Relaxed point defects in HgMg2ZnS4 (I-4)

Each is one defect in a periodic cell, named by the atoms that it adds and removes. Nearby atoms may have rearranged, and its site needn't be the most stable one. Unless it was free, the lattice is the bulk crystal's, which may come from another functional.

Mg in place of one S atom (Hg6Mg13S23Zn6, charge +3, atomic moments summing to 0.5 μB), relaxed in r2SCAN:
48
Lattice="2.8213 -8.4638 -5.6764 2.8213 8.4638 -5.6764 8.4638 -2.8213 5.6764" pbc="T T T"
Zn 5.657 -2.776 -8.589
Mg 8.634 -0.291 -8.468
Zn 5.342 3.233 -8.001
S 4.349 -4.229 -7.273
S 4.305 1.34 -7.31
S 6.988 -1.445 -7.21
Mg 5.996 -5.378 -6.018
Mg 5.725 0.018 -5.756
Hg 2.99 -2.831 -5.675
Hg 8.565 -2.839 -5.69
Hg 8.504 2.872 -5.499
Mg 12.688 -1.536 -4.328
S 4.326 -1.292 -4.253
S 7.08 -4.305 -4.201
S 10.058 -1.331 -4.188
S 7.121 1.249 -4.195
S 4.305 4.356 -4.195
S 12.691 -4.145 -4.149
Zn 8.448 -5.7 -2.919
Mg 5.706 -2.765 -2.886
Zn 2.93 0.006 -2.923
Mg 5.734 2.797 -2.899
Zn 8.565 0 -2.82
Zn 8.559 5.641 -2.719
Mg 11.024 -3.068 -2.632
S 6.917 -6.964 -1.677
S 1.724 -1.536 -1.608
S 7.262 -1.446 -1.551
S 4.246 1.365 -1.557
S 4.262 -4.193 -1.468
S 9.843 1.445 -1.508
S 7.191 4.206 -1.516
S 9.818 -9.833 -1.286
S 9.63 -4.441 -1.332
Mg 8.252 -8.243 -0.214
Hg 5.864 0.051 -0.056
Mg 8.452 -2.824 0.043
Hg 0.669 0.005 0.013
Mg 8.539 2.877 0.003
Mg 2.983 -2.803 0.067
Hg 11.188 0.089 0.128
S 9.93 -7.312 1.447
S 4.448 -1.512 1.479
S 9.887 -1.535 1.528
S 7.154 1.539 1.52
S 7.127 -4.116 1.593
Mg 8.52 -5.673 2.813
Mg 8.454 -0.043 2.869

Mg in place of one S atom (Hg6Mg13S23Zn6, charge -1, atomic moments summing to 0.5 μB), relaxed in r2SCAN:
48
Lattice="2.8213 -8.4638 -5.6764 2.8213 8.4638 -5.6764 8.4638 -2.8213 5.6764" pbc="T T T"
Mg 5.546 0.372 -9.023
Zn 5.599 -2.726 -8.629
Zn 5.647 2.975 -8.275
S 6.95 -1.014 -7.626
S 4.349 -4.188 -7.274
S 4.159 1.339 -7.115
Mg 6.171 -5.193 -6.03
Hg 4.001 -7.57 -5.67
Mg 5.696 -0.059 -5.737
Hg 2.81 -2.909 -5.632
Mg 11.418 -0.285 -5.509
Hg 7.82 -3.01 -5.403
S 12.573 -4.191 -4.178
S 4.353 -1.442 -4.232
S 7.055 1.27 -4.232
S 4.23 4.393 -4.229
S 9.797 -1.423 -4.144
S 6.305 -5.506 -3.69
Mg 5.848 -7.938 -3.035
Mg 5.746 -3.124 -2.991
Mg 5.761 2.894 -2.97
Zn 2.905 -0.106 -2.913
Zn 8.466 -0.037 -2.874
Zn 8.424 -5.93 -2.732
Mg 11.005 -2.929 -2.75
S 4.249 1.437 -1.683
S 7.139 -1.539 -1.606
S 1.58 -1.449 -1.59
S 9.925 -9.919 -1.451
S 9.699 1.484 -1.533
S 7.059 4.347 -1.544
S 9.623 -4.379 -1.431
S 4.181 -4.157 -1.319
S 7.297 -7.284 -1.183
Hg 5.689 -0.041 -0.117
Mg 8.38 2.982 -0.081
Hg 5.768 -5.689 0.021
Mg 8.4 -2.845 0.019
Mg 2.844 -2.659 0.039
Hg 11.094 0.141 0.079
S 7.089 1.513 1.436
S 9.879 -1.559 1.492
S 4.253 -1.327 1.523
S 9.881 -7.202 1.594
S 7.03 -4.088 1.558
Mg 8.467 -5.595 2.846
Mg 8.44 -0.028 2.821
Zn 5.644 -2.708 2.928

Hg in place of one S atom (Hg7Mg12S23Zn6, charge +2), relaxed in r2SCAN:
48
Lattice="2.8213 -8.4638 -5.6764 2.8213 8.4638 -5.6764 8.4638 -2.8213 5.6764" pbc="T T T"
Zn 5.649 -2.841 -8.553
Mg 8.774 -0.321 -8.211
Zn 5.304 3.182 -8.137
S 4.296 -4.223 -7.211
S 6.928 -1.425 -7.178
S 4.304 1.408 -7.163
Mg 5.886 -5.424 -5.925
Hg 2.879 -2.697 -5.713
Mg 5.658 0.018 -5.675
Hg 8.474 -2.859 -5.62
Hg 8.469 2.779 -5.591
Mg 5.651 5.655 -5.639
S 12.68 -4.32 -4.177
S 4.265 -1.29 -4.174
S 9.88 -1.293 -4.197
S 7.05 1.293 -4.162
S 4.248 4.325 -4.18
Hg 4.027 -7.027 -4.098
S 7.014 -4.359 -4.127
Mg 11.258 -2.79 -2.86
Zn 2.839 0.025 -2.884
Mg 5.665 2.814 -2.862
Zn 8.495 -5.653 -2.835
Mg 5.64 -2.788 -2.838
Zn 8.481 0.001 -2.833
S 1.562 -1.464 -1.561
S 9.752 -9.841 -1.53
S 7.175 -7.038 -1.474
S 4.177 -4.203 -1.456
S 9.783 -4.213 -1.531
S 7.174 -1.425 -1.525
S 4.166 1.387 -1.528
S 9.788 1.444 -1.527
S 7.142 4.239 -1.512
Hg 11.004 5.289 -0.377
Mg 8.486 -8.451 0.029
Mg 8.469 -2.826 -0.03
Hg 5.748 0.024 -0.028
Mg 8.439 2.808 -0.02
Hg 11.191 0.043 0.059
S 9.92 -7.119 1.46
S 7.079 -4.126 1.487
S 4.283 -1.508 1.451
S 9.852 -1.531 1.501
S 7.073 1.518 1.511
Mg 8.457 -5.654 2.773
Zn 5.643 -2.853 2.794
Mg 8.469 -0.008 2.807

Hg in place of one S atom (Hg7Mg12S23Zn6, charge +4), loosely relaxed in r2SCAN:
48
Lattice="2.8213 -8.4638 -5.6764 2.8213 8.4638 -5.6764 8.4638 -2.8213 5.6764" pbc="T T T"
Hg 5.74 0.137 -8.791
Zn 5.576 -3.007 -8.587
Zn 5.328 3.292 -8.094
Mg 9.041 -0.535 -8.001
S 4.241 -4.231 -7.188
S 6.939 -1.448 -7.224
S 4.287 1.445 -7.191
Mg 5.909 -5.37 -5.963
Hg 2.884 -2.62 -5.714
Mg 5.672 0.028 -5.594
Hg 8.528 2.777 -5.576
Hg 8.657 -3.133 -5.399
S 9.833 -1.258 -4.25
S 12.614 -4.323 -4.245
S 4.272 -1.276 -4.155
S 7.062 1.326 -4.165
S 4.22 4.312 -4.242
S 6.968 -4.384 -4.089
Mg 11.078 -2.778 -2.852
Zn 2.876 0.048 -2.859
Zn 8.424 -0.013 -2.85
Mg 5.611 2.798 -2.912
Zn 8.492 -5.692 -2.828
Mg 5.633 -2.762 -2.8
S 9.805 1.442 -1.618
S 7.079 4.289 -1.609
S 9.667 -9.8 -1.531
S 9.73 -4.226 -1.512
S 1.619 -1.461 -1.531
S 7.177 -1.405 -1.511
S 4.173 1.411 -1.511
S 7.199 -7.04 -1.449
S 4.228 -4.209 -1.412
Mg 8.373 2.794 -0.215
Mg 8.438 -2.821 -0.02
Hg 5.788 0.085 -0.034
Mg 8.525 -8.374 0.092
Mg 2.881 -2.811 0.06
Hg 10.893 0.203 0.209
S 4.325 -1.469 1.415
S 10.002 -7.096 1.468
S 7.114 -4.136 1.52
S 9.827 -1.556 1.541
S 7.126 1.594 1.475
Zn 5.659 -2.838 2.712
Mg 8.539 -5.64 2.758
Mg 8.419 0.002 2.805
Hg 8.24 -3.064 5.069

Hg in place of one S atom (Hg7Mg12S23Zn6, charge -2), relaxed in r2SCAN:
48
Lattice="2.8213 -8.4638 -5.6764 2.8213 8.4638 -5.6764 8.4638 -2.8213 5.6764" pbc="T T T"
Zn 5.511 2.552 -8.732
Zn 5.685 -2.642 -8.627
S 4.392 -4.127 -7.256
S 7.165 -1.297 -7.275
S 4.245 1.405 -7.118
Hg 3.076 -7.153 -5.837
Mg 5.621 -5.76 -5.849
Mg 5.701 -0.002 -5.772
Mg 5.468 5.556 -5.849
Hg 8.392 -2.857 -5.662
Mg 11.277 0.066 -5.49
S 12.782 -4.179 -4.296
S 6.96 -4.4 -4.217
S 4.255 -1.289 -4.232
S 7.049 1.291 -4.205
S 4.199 4.309 -4.188
S 9.852 -1.334 -4.123
Hg 4.831 -7.286 -3.636
Mg 11.355 -2.853 -2.879
Mg 5.593 -2.834 -2.87
Mg 5.618 2.792 -2.915
Zn 8.406 5.385 -2.945
Zn 8.454 -5.615 -2.829
Zn 2.743 -0.116 -2.806
Zn 8.444 -0.001 -2.799
Mg 11.254 2.855 -2.739
Mg 6.68 -8.877 -2.527
S 9.098 -9.672 -1.764
S 4.026 -4.251 -1.658
S 4.18 1.343 -1.609
S 9.788 -4.175 -1.523
S 7.121 -1.456 -1.517
S 9.736 1.407 -1.467
S 7.096 4.116 -1.486
S 1.384 -1.362 -1.444
S 7.268 -6.859 -1.259
Hg 5.455 -5.52 -0.075
Hg 11.285 -5.662 -0.03
Mg 8.452 -2.813 0.008
Hg 11.153 -0.168 0.125
Hg 5.602 -0.005 0.062
Mg 8.527 2.863 0.069
S 4.276 -1.836 1.237
S 7.091 -4.223 1.459
S 7.06 1.521 1.52
S 9.846 -7.04 1.573
S 9.691 -1.552 1.682
Mg 8.329 -0.026 3.029

Hg in place of one S atom (Hg7Mg12S23Zn6, charge +3, atomic moments summing to 0.6 μB), relaxed in r2SCAN:
48
Lattice="2.8213 -8.4638 -5.6764 2.8213 8.4638 -5.6764 8.4638 -2.8213 5.6764" pbc="T T T"
Hg 6.131 0.507 -8.998
Zn 5.587 -2.897 -8.563
Zn 5.324 3.182 -8.157
Mg 8.892 -0.405 -8.146
S 4.251 -4.222 -7.203
S 6.913 -1.435 -7.189
S 4.268 1.4 -7.153
Mg 5.876 -5.396 -5.951
Hg 2.848 -2.677 -5.703
Mg 5.638 0.008 -5.615
Hg 8.487 2.779 -5.577
Mg 5.671 5.634 -5.634
Hg 8.577 -3.004 -5.489
S 12.664 -4.291 -4.194
S 4.249 -1.304 -4.155
S 9.856 -1.278 -4.202
S 7.046 1.298 -4.161
S 4.229 4.328 -4.187
S 6.973 -4.377 -4.112
Zn 2.846 0.024 -2.863
Mg 5.635 2.798 -2.88
Zn 8.484 -5.682 -2.834
Mg 5.617 -2.792 -2.808
Mg 11.169 -2.809 -2.846
Zn 8.436 -0.013 -2.828
S 9.78 1.445 -1.564
S 7.108 4.251 -1.551
S 9.705 -9.821 -1.539
S 7.179 -7.041 -1.455
S 9.737 -4.229 -1.521
S 1.585 -1.475 -1.541
S 7.158 -1.427 -1.513
S 4.156 1.395 -1.517
S 4.182 -4.239 -1.442
Mg 8.428 2.826 -0.088
Mg 8.443 -2.828 -0.022
Hg 5.759 0.053 -0.027
Mg 8.495 -8.427 0.055
Hg 11.043 0.143 0.148
S 4.309 -1.515 1.428
S 9.935 -7.121 1.468
S 7.091 -4.138 1.506
S 9.839 -1.549 1.516
S 7.094 1.558 1.489
Mg 8.487 -5.651 2.774
Zn 5.647 -2.86 2.768
Mg 8.438 -0.004 2.797
Hg 8.262 -3.054 5.204

Hg in place of one S atom (Hg7Mg12S23Zn6, charge -1, atomic moments summing to 0.5 μB), relaxed in r2SCAN:
48
Lattice="2.8213 -8.4638 -5.6764 2.8213 8.4638 -5.6764 8.4638 -2.8213 5.6764" pbc="T T T"
Zn 5.654 -2.664 -8.631
Zn 5.551 2.811 -8.426
S 4.342 -4.138 -7.288
S 7.138 -1.364 -7.239
S 4.244 1.407 -7.102
Hg 3.248 -7.448 -6.038
Mg 5.503 -5.752 -5.843
Mg 5.705 -0.015 -5.758
Mg 5.459 5.645 -5.764
Hg 8.317 2.866 -5.703
Hg 8.358 -2.942 -5.617
Mg 11.301 0.016 -5.516
S 12.83 -4.124 -4.311
S 6.892 -4.461 -4.197
S 9.829 -1.351 -4.158
S 4.262 -1.306 -4.246
S 7.025 1.286 -4.179
S 4.195 4.31 -4.184
Hg 4.646 -7.236 -3.514
Zn 8.41 5.418 -2.96
Mg 5.597 -2.825 -2.867
Mg 11.347 -2.841 -2.898
Zn 2.779 -0.101 -2.854
Mg 5.596 2.791 -2.876
Zn 8.455 -5.621 -2.84
Zn 8.439 -0.018 -2.811
Mg 11.27 2.797 -2.819
Mg 6.571 -8.926 -2.452
S 9.213 -9.707 -1.746
S 1.414 -1.421 -1.552
S 4.126 1.359 -1.567
S 4.071 -4.163 -1.511
S 9.785 -4.175 -1.545
S 7.117 -1.45 -1.52
S 9.744 1.408 -1.494
S 7.093 4.147 -1.5
S 7.272 -6.906 -1.286
Hg 11.285 -5.64 -0.055
Mg 8.445 -2.824 -0.013
Hg 5.642 0.037 0.032
Mg 8.562 2.918 0.038
Hg 11.146 -0.075 0.1
S 4.284 -1.735 1.271
S 9.904 -7.121 1.539
S 7.093 -4.218 1.457
S 7.074 1.574 1.478
S 9.735 -1.538 1.606
Mg 8.322 0 2.938

Zn in place of one S atom (Hg6Mg12S23Zn7, charge +2), relaxed in r2SCAN:
48
Lattice="2.8213 -8.4638 -5.6764 2.8213 8.4638 -5.6764 8.4638 -2.8213 5.6764" pbc="T T T"
Zn 5.684 -2.752 -8.618
Mg 8.547 -0.256 -8.379
Zn 5.275 3.036 -8.159
S 4.17 -4.376 -7.091
S 6.909 -1.475 -7.118
S 4.269 1.325 -7.136
Mg 5.714 -5.768 -5.793
Hg 2.88 -2.4 -5.794
Mg 11.065 -0.006 -5.718
Hg 8.44 -2.952 -5.618
Mg 5.672 0.014 -5.633
Hg 8.439 2.813 -5.571
Mg 5.646 5.622 -5.641
Hg 3.576 -8.093 -5.175
S 12.863 -4.222 -4.262
S 6.944 -4.467 -4.194
S 9.825 -1.363 -4.179
S 4.277 -1.326 -4.13
S 7.06 1.293 -4.128
S 4.246 4.29 -4.127
Mg 11.319 -2.858 -2.952
Zn 8.429 -5.759 -2.915
Mg 5.633 -2.904 -2.846
Zn 2.792 -0.064 -2.789
Zn 8.465 -0.043 -2.809
Mg 5.694 2.82 -2.8
Mg 11.278 2.901 -2.762
S 7.015 -7.048 -1.56
S 9.716 -4.246 -1.647
S 4.187 1.343 -1.556
S 4.11 -4.273 -1.488
S 7.138 -1.488 -1.539
S 9.823 1.386 -1.531
S 7.199 4.244 -1.486
S 9.788 -9.753 -1.446
S 1.5 -1.406 -1.397
Mg 8.472 -2.852 -0.057
Zn 11.241 -8.533 -0.007
Hg 5.724 -0.021 -0.034
Mg 8.602 2.884 -0.026
Hg 11.223 -0.003 0.084
S 9.904 -7.203 1.404
S 7.103 1.558 1.406
S 7.096 -4.127 1.502
S 9.867 -1.6 1.495
S 4.282 -1.528 1.489
Mg 8.393 -0.052 2.657
Zn 5.674 -2.844 2.843

Zn in place of one S atom (Hg6Mg12S23Zn7, charge +4), loosely relaxed in r2SCAN:
48
Lattice="2.8213 -8.4638 -5.6764 2.8213 8.4638 -5.6764 8.4638 -2.8213 5.6764" pbc="T T T"
Zn 5.761 -2.697 -8.678
Mg 8.742 -0.401 -8.102
Zn 5.311 3.047 -8.017
S 4.233 -4.252 -7.21
S 6.909 -1.516 -7.082
S 4.316 1.274 -7.124
Mg 6.016 -5.333 -6.048
Hg 2.845 -2.013 -5.686
Hg 2.81 2.833 -5.651
Mg 5.731 0.013 -5.598
Mg 5.654 5.634 -5.602
Hg 8.423 -2.99 -5.535
Mg 11.1 -0.043 -5.493
Hg 8.484 2.787 -5.544
S 12.675 -4.328 -4.198
S 6.989 -4.513 -4.076
S 9.775 -1.405 -4.112
S 7.102 1.296 -4.114
S 4.249 4.291 -4.139
S 4.377 -1.323 -4.039
Zn 8.303 5.461 -3.017
Zn 8.464 -5.876 -2.869
Mg 11.259 -2.828 -2.872
Mg 5.669 -2.951 -2.764
Zn 2.867 0.017 -2.807
Zn 8.453 -0.027 -2.767
Mg 5.715 2.8 -2.84
S 9.674 -4.273 -1.625
S 1.578 -1.459 -1.518
S 7.118 -1.456 -1.52
S 4.207 1.378 -1.528
S 9.842 1.392 -1.531
S 7.169 4.238 -1.458
S 7.14 -7.098 -1.408
S 4.149 -4.27 -1.396
S 9.927 -9.64 -1.347
Zn 11.031 -7.872 -0.302
Hg 11.053 5.301 -0.328
Mg 8.431 -2.826 -0.068
Hg 5.725 -0.007 -0.03
Mg 8.483 2.754 -0.041
S 9.954 -1.651 1.416
S 9.935 -7.214 1.535
S 7.115 -4.105 1.524
S 4.258 -1.483 1.496
S 7.111 1.451 1.468
Mg 8.576 -0.099 2.583
Mg 8.464 -5.62 2.834

Zn in place of one S atom (Hg6Mg12S23Zn7, charge -2), relaxed in r2SCAN:
48
Lattice="2.8213 -8.4638 -5.6764 2.8213 8.4638 -5.6764 8.4638 -2.8213 5.6764" pbc="T T T"
Zn 5.57 -2.728 -8.673
Mg 8.201 0.094 -8.532
Zn 6.446 2.053 -7.908
S 4.266 -4.184 -7.416
S 6.931 -1.526 -7.162
S 4.251 1.345 -7.107
Mg 5.472 -5.634 -5.824
Mg 11.204 -0.098 -5.819
Hg 8.436 -2.949 -5.674
Mg 5.618 -0.086 -5.705
Hg 3.781 -7.903 -5.238
Zn 3.348 -5.17 -4.324
S 12.771 -4.173 -4.333
S 6.972 -4.463 -4.231
S 4.209 -1.384 -4.212
S 9.826 -1.343 -4.214
S 7.02 1.269 -4.213
S 4.222 4.329 -4.2
Zn 8.466 -5.698 -2.908
Mg 5.549 -2.963 -2.879
Mg 11.336 -2.823 -2.934
Zn 2.757 -0.092 -2.865
Zn 8.414 -0.043 -2.851
Mg 5.627 2.806 -2.898
Mg 11.241 2.819 -2.827
S 7.13 -7.093 -1.601
S 9.731 -4.186 -1.625
S 1.505 -1.515 -1.581
S 7.068 -1.474 -1.558
S 4.088 1.419 -1.582
S 7.148 4.176 -1.555
S 9.828 -9.939 -1.458
S 9.721 1.389 -1.522
S 4.185 -4.154 -1.279
Hg 11.212 -5.63 -0.137
Mg 8.425 -2.838 -0.054
Hg 5.768 -5.677 0.029
Mg 2.779 -2.734 0.032
Hg 5.546 -0.032 -0.034
Hg 11.249 -0.018 0.007
Mg 8.53 2.882 -0.002
S 9.597 -7.095 1.32
S 7.062 1.496 1.406
S 7.054 -4.096 1.519
S 9.807 -1.554 1.481
S 4.153 -1.425 1.584
Mg 8.363 -0.067 2.807
Zn 5.64 -2.75 2.875

Zn in place of one S atom (Hg6Mg12S23Zn7, charge -4), loosely relaxed in r2SCAN:
48
Lattice="2.8213 -8.4638 -5.6764 2.8213 8.4638 -5.6764 8.4638 -2.8213 5.6764" pbc="T T T"
Zn 5.506 -2.615 -8.714
Zn 6.395 2.134 -8.052
S 4.257 -4.035 -7.435
S 6.972 -1.451 -7.245
S 4.409 1.247 -6.871
Mg 5.306 -5.555 -5.87
Mg 11.094 -0.244 -5.853
Hg 8.16 -3.126 -5.744
Mg 5.769 -0.174 -5.555
Hg 3.902 -7.936 -5.197
Zn 2.979 -5.289 -4.597
S 12.77 -3.988 -4.383
S 9.483 -1.432 -4.403
S 6.815 -4.566 -4.166
S 4.216 4.406 -4.221
S 4.387 -1.358 -4.059
S 7.069 1.34 -4.142
S 12.097 0.191 -3.741
Mg 11.411 -2.371 -3.059
Mg 5.493 -8.303 -2.878
Zn 8.576 -5.544 -2.89
Zn 2.844 -0.12 -2.851
Mg 5.589 2.863 -2.918
Mg 5.642 -2.897 -2.751
Zn 8.436 -0.038 -2.814
S 9.817 -3.928 -1.832
S 1.502 -1.604 -1.7
S 9.815 -9.889 -1.578
S 7.245 -7.032 -1.577
S 4.064 1.503 -1.552
S 7.14 4.213 -1.598
S 9.77 1.426 -1.525
S 7.141 -1.431 -1.415
S 4.193 -4.165 -1.285
Hg 5.76 -5.669 0.016
Mg 8.578 -2.893 -0.045
Mg 2.772 -2.69 -0.005
Hg 11.278 -0.028 -0.023
Hg 5.572 0.09 -0.032
Mg 8.59 2.991 -0.048
Hg 10.648 -5.664 0.308
S 7.115 1.6 1.378
S 7.189 -4.21 1.499
S 9.861 -1.537 1.528
S 4.22 -1.432 1.531
Mg 8.709 -5.955 2.572
Zn 5.72 -2.8 2.783
Mg 8.434 0.04 2.809

Zn in place of one S atom (Hg6Mg12S23Zn7, charge +3, atomic moments summing to 0.5 μB), loosely relaxed in r2SCAN:
48
Lattice="2.8213 -8.4638 -5.6764 2.8213 8.4638 -5.6764 8.4638 -2.8213 5.6764" pbc="T T T"
Zn 5.741 -2.727 -8.656
Mg 8.707 -0.388 -8.191
Zn 5.285 3.057 -8.086
S 4.134 -4.358 -7.083
S 6.902 -1.502 -7.096
S 4.286 1.319 -7.123
Mg 5.931 -5.474 -5.959
Hg 2.866 -2.335 -5.736
Hg 2.99 -8.382 -5.585
Hg 8.471 -2.947 -5.565
Mg 5.681 0.011 -5.619
Mg 11.095 0.047 -5.625
Hg 8.433 2.818 -5.564
Mg 5.647 5.637 -5.616
S 12.745 -4.288 -4.208
S 9.837 -1.349 -4.158
S 6.988 -4.44 -4.122
S 4.3 -1.314 -4.097
S 7.08 1.286 -4.135
S 4.241 4.286 -4.142
Zn 8.463 -5.779 -2.879
Mg 11.278 -2.831 -2.888
Zn 8.454 5.548 -2.895
Mg 5.641 -2.886 -2.804
Zn 2.821 -0.014 -2.81
Zn 8.461 -0.036 -2.799
Mg 5.706 2.802 -2.841
S 9.711 -4.247 -1.612
S 9.728 -9.717 -1.497
S 7.058 -7.041 -1.507
S 7.149 -1.469 -1.521
S 1.531 -1.423 -1.455
S 4.203 1.358 -1.548
S 9.832 1.392 -1.542
S 7.166 4.242 -1.492
S 4.123 -4.249 -1.448
Mg 8.541 2.839 -0.065
Zn 11.262 -8.54 -0.047
Mg 8.462 -2.846 -0.047
Hg 5.745 -0.011 -0.032
Hg 11.214 0 0.06
S 9.975 -7.214 1.43
S 7.098 1.548 1.418
S 7.109 -4.142 1.503
S 9.881 -1.598 1.482
S 4.296 -1.525 1.486
Mg 8.432 -0.046 2.623
Mg 8.471 -5.604 2.866

Zn in place of one S atom (Hg6Mg12S23Zn7, charge +1, atomic moments summing to 0.5 μB), relaxed in r2SCAN:
48
Lattice="2.8213 -8.4638 -5.6764 2.8213 8.4638 -5.6764 8.4638 -2.8213 5.6764" pbc="T T T"
Zn 5.623 -2.791 -8.571
Mg 8.523 -0.278 -8.447
Zn 5.297 3.048 -8.219
S 4.226 -4.321 -7.201
S 4.289 1.345 -7.158
S 6.926 -1.509 -7.089
Hg 2.896 -2.569 -5.801
Mg 5.625 -5.755 -5.748
Mg 5.671 -0.001 -5.655
Mg 11.066 -0.014 -5.746
Zn 2.826 -5.913 -5.631
Hg 8.438 -2.956 -5.61
Hg 2.787 2.844 -5.6
Hg 8.424 2.811 -5.618
Hg 3.878 -8.175 -4.78
S 6.928 -4.457 -4.18
S 12.845 -4.218 -4.241
S 9.833 -1.356 -4.173
S 4.241 -1.306 -4.16
S 7.044 1.302 -4.14
S 4.261 4.324 -4.148
Zn 8.429 -5.732 -2.892
Mg 5.615 -2.861 -2.865
Mg 11.314 -2.868 -2.936
Zn 2.757 -0.05 -2.8
Zn 8.461 -0.025 -2.816
Mg 5.671 2.833 -2.81
S 7.004 -7.064 -1.579
S 9.728 -4.245 -1.611
S 9.782 -9.738 -1.469
S 4.095 -4.238 -1.504
S 7.125 -1.462 -1.541
S 4.14 1.386 -1.547
S 9.819 1.4 -1.534
S 7.194 4.234 -1.488
S 1.463 -1.374 -1.435
Mg 8.462 -2.841 -0.064
Mg 2.8 -2.772 0.008
Hg 5.67 0.003 -0.03
Mg 8.609 2.904 -0.017
S 9.862 -7.192 1.379
S 7.083 1.582 1.394
S 7.098 -4.149 1.477
S 4.346 -1.583 1.489
S 9.849 -1.56 1.47
Mg 8.378 -0.018 2.66
Mg 8.478 -5.575 2.887
Zn 5.721 -2.867 2.865

Zn in place of one S atom (Hg6Mg12S23Zn7, charge -1, atomic moments summing to 0.5 μB), relaxed in r2SCAN:
48
Lattice="2.8213 -8.4638 -5.6764 2.8213 8.4638 -5.6764 8.4638 -2.8213 5.6764" pbc="T T T"
Zn 5.566 -2.767 -8.605
Mg 8.18 0.061 -8.648
Zn 6.256 2.512 -7.912
S 4.267 -4.229 -7.305
S 6.914 -1.444 -7.184
S 4.32 1.402 -7.114
Mg 11.109 -0.084 -5.933
Mg 5.498 -5.742 -5.802
Hg 8.413 -2.909 -5.699
Mg 5.617 -0.063 -5.669
Mg 5.602 5.725 -5.583
Hg 8.652 2.74 -5.525
Hg 3.723 -8.089 -5.276
Zn 3.121 -5.431 -4.519
S 6.928 -4.443 -4.263
S 12.789 -4.215 -4.299
S 4.212 -1.411 -4.226
S 9.83 -1.326 -4.244
S 7.029 1.269 -4.18
S 4.227 4.321 -4.148
Mg 11.369 -2.777 -2.967
Zn 8.433 -5.672 -2.937
Mg 5.583 -2.927 -2.859
Zn 2.785 -0.112 -2.865
Mg 5.638 2.8 -2.853
Zn 8.441 -0.048 -2.84
Mg 11.28 2.773 -2.835
S 6.993 -7.058 -1.682
S 9.729 -4.145 -1.686
S 1.545 -1.561 -1.587
S 4.11 1.368 -1.567
S 7.099 -1.467 -1.549
S 9.757 1.374 -1.514
S 7.154 4.188 -1.525
S 9.854 -9.938 -1.431
S 4.296 -4.104 -1.169
Hg 11.199 -5.549 -0.177
Mg 8.448 -2.844 -0.055
Hg 5.596 -0.054 -0.008
Mg 8.539 2.865 0.001
Hg 11.256 -0.016 0.054
S 9.556 -7.059 1.154
S 7.07 1.503 1.437
S 9.832 -1.568 1.492
S 7.108 -4.096 1.556
S 4.195 -1.442 1.605
Mg 8.381 -0.068 2.813
Zn 5.671 -2.77 2.899

Zn in place of one S atom (Hg6Mg12S23Zn7, charge -3, atomic moments summing to 0.4 μB), loosely relaxed in r2SCAN:
48
Lattice="2.8213 -8.4638 -5.6764 2.8213 8.4638 -5.6764 8.4638 -2.8213 5.6764" pbc="T T T"
Zn 5.556 -2.666 -8.692
Zn 6.257 2.385 -8.102
S 4.36 -4.18 -7.461
S 6.977 -1.415 -7.266
S 4.48 1.293 -6.931
Mg 11.108 -0.175 -5.851
Mg 5.302 -5.673 -5.794
Hg 8.207 -3.086 -5.752
Hg 2.847 2.8 -5.672
Mg 5.763 -0.17 -5.561
Hg 8.617 2.742 -5.569
Hg 3.757 -7.993 -5.216
Zn 2.894 -5.026 -4.523
S 9.534 -1.43 -4.394
S 12.784 -4.024 -4.332
S 6.828 -4.54 -4.214
S 4.261 4.393 -4.22
S 4.323 -1.393 -4.145
S 7.065 1.311 -4.12
S 12.012 0.343 -3.708
Mg 11.433 -2.368 -3.053
Mg 5.506 -8.351 -2.954
Zn 8.525 -5.552 -2.911
Zn 2.851 -0.136 -2.879
Mg 11.389 2.56 -2.93
Mg 5.597 2.844 -2.88
Mg 5.618 -2.897 -2.815
Zn 8.455 -0.056 -2.808
S 9.801 -3.938 -1.826
S 1.537 -1.608 -1.671
S 7.168 -7.034 -1.612
S 7.157 4.212 -1.581
S 9.863 -9.883 -1.512
S 7.124 -1.456 -1.461
S 4.062 1.454 -1.548
S 9.714 1.401 -1.435
S 4.281 -4.177 -1.245
Hg 10.728 -5.725 -0.057
Mg 8.539 -2.881 -0.062
Hg 5.604 0.072 -0.058
Mg 2.825 -2.72 0
Mg 8.551 2.984 0.015
S 7.095 1.577 1.419
S 7.203 -4.193 1.531
S 9.876 -1.567 1.48
S 4.255 -1.442 1.535
Zn 5.741 -2.788 2.836
Mg 8.455 -0.002 2.776
